Relaxed structures from a DFT study of the (30-32)[1-210] symmetric tilt grain boundary in hcp Zr

They can include metastable forms and reference structures, such as a clean host or a free molecule. Learned potentials proposed many of the starting structures, and made any amorphous part.

One form of the boundary (Zr64), relaxed in r2SCAN:
64
Lattice="3.2451 0 0 0 16.4519 0 0 0 28.1386" pbc="T T T"
Zr 2.128 16.055 0.2
Zr 0.515 13.38 0.317
Zr 2.149 2.719 1.272
Zr 0.526 5.507 1.406
Zr 2.137 11.298 2.362
Zr 0.505 8.623 2.478
Zr 0.5 0.574 2.84
Zr 2.154 14.297 2.925
Zr 0.479 3.681 3.887
Zr 2.124 6.423 4.021
Zr 0.541 12.292 4.959
Zr 2.218 9.527 5.239
Zr 1.97 1.601 5.52
Zr 0.497 15.401 5.467
Zr 2.331 4.318 6.578
Zr 0.593 7.01 6.621
Zr 2.069 13.662 7.485
Zr 0.574 10.928 7.732
Zr 2.746 0.253 8.071
Zr 2.121 8.479 8.677
Zr 1.049 2.702 9.016
Zr 2.799 5.437 9.263
Zr 1.029 15.236 10.127
Zr 2.536 12.544 10.169
Zr 2.898 9.827 11.228
Zr 1.126 7.175 11.281
Zr 2.65 1.301 11.509
Zr 1.081 4.066 11.789
Zr 2.744 14.649 12.726
Zr 1.143 11.907 12.861
Zr 2.714 6.071 13.823
Zr 1.123 8.8 13.908
Zr 1.117 0.397 14.269
Zr 2.73 3.072 14.386
Zr 1.097 13.733 15.342
Zr 2.719 10.945 15.476
Zr 1.108 5.154 16.431
Zr 2.74 7.829 16.548
Zr 2.745 15.878 16.909
Zr 1.091 2.155 16.994
Zr 2.766 12.771 17.956
Zr 1.121 10.029 18.091
Zr 2.704 4.16 19.028
Zr 1.027 6.925 19.308
Zr 2.748 1.051 19.536
Zr 1.275 14.851 19.589
Zr 0.914 12.134 20.648
Zr 2.652 9.442 20.69
Zr 1.176 2.789 21.554
Zr 2.671 5.524 21.801
Zr 0.499 16.199 22.141
Zr 1.124 7.973 22.746
Zr 2.196 13.75 23.085
Zr 0.446 11.015 23.333
Zr 2.216 1.216 24.196
Zr 0.709 3.908 24.239
Zr 0.347 6.625 25.298
Zr 2.12 9.277 25.35
Zr 0.596 15.151 25.578
Zr 2.164 12.386 25.858
Zr 0.501 1.803 26.796
Zr 2.102 4.545 26.931
Zr 0.532 10.381 27.892
Zr 2.123 7.652 27.978

One form of the boundary (Zr60), relaxed in r2SCAN:
60
Lattice="3.2451 0 0 0 16.4519 0 0 0 26.3921" pbc="T T T"
Zr 0.539 15.06 0.701
Zr 2.16 1.385 0.761
Zr 2.189 4.513 1.689
Zr 0.601 7.223 1.679
Zr 2.213 12.869 2.248
Zr 0.646 10.15 2.355
Zr 2.147 16.049 3.32
Zr 0.519 2.387 3.373
Zr 0.455 5.535 4.32
Zr 2.192 8.144 4.494
Zr 0.644 13.806 4.714
Zr 2.413 11.019 4.958
Zr 0.122 0.913 5.96
Zr 1.683 3.552 5.983
Zr 2.477 14.932 7.247
Zr 2.533 6.327 7.313
Zr 0.852 9.146 7.322
Zr 0.883 12.291 7.265
Zr 2.874 3.341 8.641
Zr 1.181 0.63 8.755
Zr 2.578 11.067 9.621
Zr 1 13.865 9.824
Zr 2.619 8.158 10.081
Zr 1.068 5.505 10.172
Zr 1.11 2.369 11.263
Zr 2.711 16.03 11.358
Zr 1.014 10.17 12.207
Zr 2.665 12.904 12.315
Zr 2.673 4.521 12.843
Zr 1.004 7.217 12.853
Zr 2.706 1.392 13.898
Zr 1.085 15.067 13.957
Zr 2.644 9.229 14.875
Zr 1.056 11.939 14.885
Zr 1.032 3.583 15.444
Zr 2.599 6.302 15.551
Zr 1.098 0.403 16.516
Zr 2.727 14.064 16.569
Zr 2.79 10.917 17.516
Zr 1.053 8.308 17.69
Zr 2.601 2.646 17.91
Zr 0.832 5.433 18.155
Zr 1.562 12.9 19.179
Zr 3.123 15.539 19.156
Zr 0.768 1.52 20.443
Zr 2.362 4.161 20.461
Zr 2.393 7.306 20.518
Zr 0.713 10.124 20.509
Zr 0.371 13.111 21.837
Zr 2.064 15.822 21.951
Zr 0.667 5.385 22.817
Zr 2.245 2.587 23.02
Zr 0.627 8.294 23.277
Zr 2.177 10.946 23.368
Zr 2.136 14.083 24.459
Zr 0.534 0.421 24.554
Zr 2.231 6.282 25.403
Zr 0.581 3.548 25.511
Zr 2.241 9.235 26.049
Zr 0.573 11.931 26.039

One form of the boundary (Zr60), relaxed in r2SCAN:
60
Lattice="3.2451 0 0 0 16.4519 0 0 0 26.3657" pbc="T T T"
Zr 3.058 13.452 0.671
Zr 1.387 10.657 0.807
Zr 1.424 2.651 1.188
Zr 3.027 16.444 1.205
Zr 1.398 5.797 2.436
Zr 3.043 8.543 2.511
Zr 1.432 14.397 3.231
Zr 3.04 11.629 3.307
Zr 1.385 0.917 3.9
Zr 3.019 3.611 3.899
Zr 2.983 6.762 5.125
Zr 1.41 9.525 5.119
Zr 1.475 12.634 5.824
Zr 3.079 15.375 5.875
Zr 2.965 1.821 6.53
Zr 1.349 4.474 6.563
Zr 3.064 10.642 7.676
Zr 1.334 7.845 7.776
Zr 0.001 13.739 8.377
Zr 2.857 5.493 8.908
Zr 1.664 16.308 8.934
Zr 0.302 2.565 9.31
Zr 3.042 9.355 10.279
Zr 1.665 12.056 10.295
Zr 1.871 4.177 11.405
Zr 0.435 6.843 11.416
Zr 0.137 14.699 11.545
Zr 1.823 1.035 11.781
Zr 0.206 11.59 12.927
Zr 1.841 8.912 13.062
Zr 0.187 3 13.854
Zr 1.858 5.795 13.99
Zr 0.218 0.008 14.388
Zr 1.821 13.801 14.371
Zr 1.847 10.655 15.618
Zr 0.203 7.909 15.694
Zr 1.813 2.055 16.414
Zr 0.205 4.823 16.49
Zr 0.226 12.841 17.082
Zr 1.86 15.535 17.082
Zr 1.835 6.927 18.302
Zr 0.262 9.689 18.308
Zr 1.77 3.818 19.007
Zr 0.166 1.076 19.058
Zr 1.896 11.978 19.746
Zr 0.28 14.631 19.713
Zr 0.181 5.81 20.858
Zr 1.911 8.607 20.958
Zr 3.244 2.713 21.56
Zr 1.581 0.144 22.117
Zr 0.388 10.958 22.091
Zr 2.943 13.887 22.493
Zr 1.58 4.396 23.478
Zr 0.203 7.097 23.462
Zr 2.811 9.609 24.599
Zr 1.374 12.275 24.587
Zr 3.108 1.753 24.727
Zr 1.422 15.417 24.964
Zr 3.039 4.862 26.11
Zr 1.404 7.54 26.245

The cleaved cell (Zr60, net moment 2.1 μB), relaxed in r2SCAN:
60
Lattice="3.2451 0 0 0 16.4519 0 0 0 39.3921" pbc="T T F"
Zr 2.682 1.478 7.086
Zr 1.06 4.051 7.164
Zr 2.695 14.838 7.923
Zr 1.069 12.128 7.977
Zr 1.055 9.076 8.709
Zr 2.677 6.262 8.803
Zr 1.059 0.567 9.585
Zr 2.682 3.269 9.699
Zr 2.696 11.193 10.454
Zr 1.078 13.949 10.475
Zr 2.671 8.173 11.281
Zr 1.05 5.417 11.388
Zr 1.065 2.292 12.302
Zr 2.697 16.015 12.274
Zr 2.705 12.949 13.129
Zr 1.068 10.216 13.163
Zr 2.667 4.467 13.962
Zr 1.033 7.218 13.98
Zr 2.695 1.337 14.922
Zr 1.087 15.049 14.892
Zr 1.093 11.977 15.777
Zr 2.68 9.254 15.873
Zr 1.033 3.535 16.522
Zr 2.614 6.306 16.64
Zr 1.1 0.359 17.53
Zr 2.744 14.051 17.531
Zr 2.815 10.939 18.458
Zr 1.072 8.316 18.723
Zr 2.608 2.596 18.966
Zr 0.847 5.42 19.214
Zr 1.56 12.888 20.142
Zr 3.092 15.532 20.166
Zr 0.799 1.495 21.495
Zr 2.389 4.139 21.499
Zr 2.411 7.302 21.529
Zr 0.711 10.117 21.5
Zr 0.382 13.105 22.798
Zr 2.1 15.829 23.001
Zr 0.702 5.384 23.824
Zr 2.296 2.593 24.075
Zr 0.632 8.294 24.325
Zr 2.178 10.961 24.36
Zr 2.161 14.084 25.441
Zr 0.587 0.444 25.622
Zr 2.275 6.25 26.395
Zr 0.644 3.519 26.572
Zr 2.23 9.256 27.027
Zr 0.576 11.943 27.059
Zr 0.558 15.039 28.061
Zr 2.223 1.4 28.306
Zr 0.637 7.231 29.016
Zr 2.257 4.506 29.169
Zr 2.194 12.902 29.685
Zr 0.579 10.225 29.79
Zr 2.197 15.909 30.66
Zr 0.603 2.337 30.841
Zr 0.63 5.412 31.606
Zr 2.254 8.084 31.567
Zr 2.204 11.162 32.306
Zr 0.58 13.73 32.25
